Relaxed structures from a DFT study of a free-standing (101) film of 8 cation layers cut from polar orthorhombic (Pca21) ZrO2; polar axis c, with 1 × (O²⁻ added on the positive face and O²⁻ taken off on the negative face) per 37 Å² cell

They can include metastable forms, forms that only their symmetry keeps from distorting, and reference structures, such as a clean host or a free molecule. Many lattices were held, and may come from another functional. Learned potentials proposed many of the starting structures, and made any amorphous part.

A film (32 O and 16 Zr atoms), relaxed in r2SCAN+rVV10:
48
Lattice="5.0622 0 0 0 7.3253 0 0 0 28" pbc="T T F"
O 1.666 5.902 6.998
O 2.089 2.324 7.52
O 4.537 1.212 7.59
Zr 1.21 0.4 7.845
Zr 1.248 4.149 7.816
O 4.413 4.178 8.344
Zr 3.667 2.227 9.162
O 2.732 0.278 9.377
O 0.441 6.594 9.385
O 2.248 4.069 9.53
Zr 3.737 5.724 9.82
O 0.463 2.017 9.971
Zr 1.296 0.414 11.162
O 2.801 2.046 11.225
O 4.555 4.531 11.184
O 2.248 5.738 11.359
Zr 1.363 3.74 11.503
O 4.474 7.189 11.723
O 0.508 2.24 12.63
Zr 3.732 5.732 13.025
O 2.215 0.114 13.119
Zr 3.693 1.755 13.181
O 2.755 3.711 13.164
O 0.541 5.061 13.498
O 4.532 0.186 14.344
Zr 1.369 3.776 14.861
O 2.265 1.778 15.004
O 2.819 5.467 14.974
Zr 1.329 7.137 14.996
O 4.58 2.94 15.126
O 0.484 5.507 16.125
Zr 3.671 1.872 16.58
O 0.405 0.861 16.84
O 2.278 3.591 16.849
O 2.783 7.172 16.835
Zr 3.727 5.228 16.88
O 4.614 3.47 17.845
Zr 1.312 7.291 18.325
O 2.781 1.659 18.627
O 4.703 6.129 18.697
O 2.24 5.379 18.802
Zr 1.319 3.403 18.855
O 0.561 1.453 19.615
Zr 3.818 1.844 20.334
Zr 3.708 5.355 20.259
O 0.049 3.951 20.479
O 2.64 3.494 20.581
O 3.439 7.285 21.002
